Relaxed structures: amorphous C65B18N17 at 2.652 g/cm³

A learned potential made each cell by melting and quenching, and DFT then relaxed it at 0 K.

A cell of the glass, at a fixed density (B17C64N17), relaxed in r2SCAN+rVV10:
98
Lattice="9.0673 0 0 0 9.0673 0 0 0 9.0673" pbc="T T T"
C 5.429 3.73 0.103
C 2.668 5.082 0.086
N 6.824 3.558 0.232
C 1.381 2.808 0.455
C 8.205 5.683 0.632
N 0.996 8.662 0.723
C 2.444 3.845 0.947
C 0.449 5.624 0.964
B 7.666 4.165 1.262
C 3.563 3.002 1.405
C 0.448 2.356 1.601
C 4.919 3.676 1.587
B 1.698 8.284 1.713
C 7.285 5.549 1.803
C 8.3 2.946 1.88
C 5.887 5.937 1.935
C 4.84 5.101 2.106
C 3.378 1.893 2.204
B 2.059 4.576 2.376
C 0.88 5.487 2.355
C 5.715 2.652 2.542
C 5.901 7.256 2.491
C 7.214 2.258 2.591
C 0.894 1.499 2.665
C 4.831 8.03 2.695
C 4.693 1.582 2.784
N 2.414 8.051 2.849
C 2.249 1.336 2.902
B 3.688 5.684 2.891
C 7.866 6.293 2.932
C 3.592 7.267 3.116
C 7.101 7.358 3.243
C 7.545 1.126 3.275
C 5.029 0.259 3.408
C 0.052 5.936 3.391
C 8.954 0.797 3.497
N 2.899 4.576 3.507
C 2.535 0.185 3.784
C 4.853 2.651 3.863
C 6.481 0.426 4.064
B 3.849 3.78 4.183
C 3.892 0.059 4.432
C 7.019 8.167 4.446
C 0.263 9.022 4.565
C 3.755 7.606 4.731
C 0.246 5.963 4.918
C 1.628 8.863 4.986
C 4.983 1.959 5.209
N 1.626 6.192 5.233
B 2.261 7.427 5.198
N 0.262 4.547 5.332
C 4.826 6.816 5.317
C 8.278 8.297 5.32
N 3.852 1.126 5.386
C 6.251 1.178 5.393
C 6.165 7.455 5.503
B 1.644 4.832 5.648
B 7.132 2.45 5.724
C 3.992 4.2 5.719
C 4.823 5.483 5.671
N 7.045 6.328 5.817
C 8.43 6.8 5.839
B 6.274 5.077 5.909
N 8.563 2.347 6.009
N 6.295 3.59 6.118
C 4.869 3.068 6.206
C 6.282 0.036 6.449
B 8.799 3.741 6.374
C 2.64 3.998 6.371
C 7.873 9.023 6.637
B 2.201 0.026 6.786
C 3.675 0.845 6.809
C 8.577 1.328 7
C 2.592 3 7.291
C 3.894 2.324 7.377
C 8.791 6.789 7.432
B 4.962 0.154 7.542
C 2.323 7.529 7.551
N 0.902 1.068 7.662
N 8.263 4.125 7.656
C 1.221 6.673 7.905
C 8.313 8.211 7.879
C 3.614 7.073 8.084
N 4.725 7.835 8.129
N 7.758 1.786 8.166
C 1.539 2.352 8.227
B 7.841 5.593 8.189
C 7.624 3.118 8.309
N 6.24 5.921 8.309
B 6.037 7.36 8.466
B 4.773 2.357 8.632
C 5.144 5.15 8.59
C 3.822 5.706 8.591
B 0.466 8.988 8.59
B 6.745 0.711 8.747
N 5.399 1.09 8.768
N 7.11 8.338 8.76
C 1.444 5.746 8.974

A cell of the glass, at a fixed density (B19C66N17), relaxed in r2SCAN+rVV10:
102
Lattice="9.1818 0 0 0 9.1818 0 0 0 9.1818" pbc="T T T"
C 7.119 1.016 0.155
N 4.222 3.936 0.193
C 3.538 6.735 0.176
C 4.698 8.86 0.239
B 2.643 1.353 0.273
C 5.849 1.77 0.282
C 3.494 8.164 0.313
C 4.724 1.045 0.685
C 1.551 4.941 0.724
N 2.4 9.074 0.684
C 0.005 2.897 1.027
C 2.69 5.899 1.147
C 7.857 0.781 1.404
C 4.698 3.925 1.392
C 1.118 3.741 1.48
C 3.639 1.619 1.574
N 7.757 6.186 1.726
C 8.749 1.749 1.78
N 5.77 4.663 1.808
B 6.384 6.069 1.758
B 2.754 0.371 2.059
B 8.507 7.29 2.103
C 4.156 2.922 2.314
C 7.771 8.782 2.296
C 3.196 6.089 2.423
C 5.569 7.246 2.37
C 1.717 3.182 2.594
N 0.625 7.112 2.743
C 6.351 8.372 2.695
C 4.198 7.21 2.762
B 6.374 3.889 2.872
C 9.16 1.532 3.085
C 5.366 2.813 3.184
C 3.039 3.479 3.195
N 2.428 8.869 3.324
C 1.079 2.236 3.46
B 1.139 8.195 3.538
C 3.745 8.33 3.525
C 5.954 0.041 3.707
C 8.392 0.423 3.685
B 2.854 5.066 3.674
N 7.414 4.293 3.785
B 0.43 6.123 3.817
C 7.05 0.875 4.163
N 1.339 5.128 4.171
C 4.677 9.155 4.242
C 3.057 2.635 4.415
B 7.306 5.578 4.442
C 5.398 2.471 4.472
C 9.173 8.655 4.51
C 1.869 2.073 4.636
C 6.805 2.085 4.729
B 7.776 3.288 4.722
N 8.452 6.39 4.771
N 6.074 6.113 4.911
N 3.649 5.334 4.993
C 8.319 7.746 5.091
B 0.996 4.212 5.205
C 4.716 6.021 5.226
C 4.178 2.257 5.284
C 4.361 0.681 5.561
N 8.922 3.444 5.572
B 6.091 7.349 5.694
N 7.196 8.206 5.805
C 1.485 1.557 5.93
N 4.718 7.118 6.092
C 3.271 9.051 6.244
B 6.986 0.459 6.3
C 1.978 0.297 6.433
B 0.114 2.13 6.371
N 1.728 4.144 6.461
B 2.907 5.175 6.507
C 3.512 7.671 6.459
N 5.563 0.794 6.553
C 4.429 2.98 6.616
C 2.586 6.73 6.908
B 0.311 3.806 6.998
C 8.255 1.254 7.119
B 1.655 2.646 7.101
B 5.401 2.051 7.242
C 3.929 4.215 7.245
C 1.087 8.687 7.191
C 1.421 7.304 7.484
C 9.054 0.05 7.627
C 7.373 4.886 8.199
C 0.5 6.514 8.181
C 6.327 2.692 8.326
C 6.265 4.136 8.268
C 8.779 4.32 8.308
C 7.186 6.269 8.295
C 8.355 7.007 8.265
C 8.201 8.375 8.292
C 7.714 2.033 8.38
N 2.347 2.314 8.42
B 3.29 3.366 8.437
C 4.892 4.723 8.368
C 5.899 6.862 8.568
C 4.725 6.149 8.754
C 7.013 8.888 8.77
C 0.665 5.258 8.857
C 5.86 8.216 8.922
C 8.614 3.046 9.007

A cell of the glass, at a fixed density (B17C64N17), relaxed in r2SCAN+rVV10:
98
Lattice="9.0673 0 0 0 9.0673 0 0 0 9.0673" pbc="T T T"
C 3.537 5.499 0.037
C 8.385 0.084 0.126
C 2.304 2.157 0.075
C 3.678 1.629 0.347
C 3.29 3.118 0.641
B 6.307 5.608 0.628
C 1.187 1.647 0.738
N 7.029 4.356 0.886
C 5.779 0.405 1.002
C 0.76 6.29 1.017
C 1.032 7.792 1.141
C 3.622 8.213 1.151
C 4.3 0.58 1.377
C 3.499 5.694 1.417
C 8.1 0.148 1.635
N 5.586 6.271 1.719
N 2.291 8.275 1.765
C 4.209 6.877 1.944
C 6.645 8.994 1.935
C 0.888 1.93 2.001
C 2.859 3.45 2.012
B 6.783 3.557 2.065
C 0.056 5.928 2.169
C 0.023 8.215 2.256
B 8.544 1.519 2.369
C 3.162 4.748 2.401
N 7.613 2.579 2.603
C 1.812 2.738 2.722
C 8.39 7.034 2.656
N 5.65 4.018 2.837
N 0.153 4.8 2.848
B 5.913 5.426 2.865
B 4.265 0.964 2.991
B 2.107 8.744 3.154
C 6.52 8.542 3.447
C 3.848 6.63 3.463
C 7.383 7.216 3.56
N 0.749 8.455 3.595
C 3.292 5.362 3.713
N 3.217 0.414 3.813
C 7.9 1.787 3.833
N 6.721 5.972 3.88
C 5.383 1.656 3.975
B 5.73 3.201 3.985
C 1.745 3.027 4.075
C 0.284 4.92 4.125
C 6.786 0.869 4.213
C 4.344 7.319 4.543
C 5.488 8.059 4.527
B 0.107 7.573 4.746
C 2.954 3.247 4.789
B 8.848 2.253 4.946
C 0.557 3.645 4.882
N 0.447 6.069 4.928
C 3.373 4.566 4.96
B 6.719 5.194 5.07
N 6.248 3.838 5.179
C 3.451 0.679 5.253
C 4.751 1.57 5.33
C 3.43 2.144 5.634
C 6.787 0.535 5.737
C 6.177 8.281 5.749
C 3.717 7.351 5.884
N 0.794 4.126 6.214
B 0.679 5.528 6.261
N 7.053 5.865 6.254
B 7.187 7.315 6.279
C 8.627 8.072 6.316
C 3.441 8.667 6.295
C 9.015 1.469 6.356
C 5.845 1.589 6.363
B 6.445 3.143 6.414
C 3.719 4.911 6.359
C 7.998 0.402 6.621
C 3.711 6.285 6.805
C 3.304 2.435 7.074
C 3.71 3.875 7.341
C 0.81 1.498 7.426
B 0.855 3.484 7.492
N 6.943 3.896 7.546
C 6.805 5.323 7.45
N 0.819 6.205 7.518
B 0.428 7.573 7.528
C 5.417 1.254 7.707
C 1.948 2.379 7.713
C 3.551 8.976 7.684
C 4.01 1.36 7.977
C 7.487 0.367 8.158
C 3.614 6.6 8.198
N 6.54 6.157 8.409
N 0.168 4.088 8.647
C 6.235 0.736 8.668
C 3.607 4.18 8.706
C 3.599 7.943 8.665
C 0.579 0.828 8.765
B 7.806 3.963 8.799
B 0.667 5.485 8.789
C 0.607 8.397 8.867
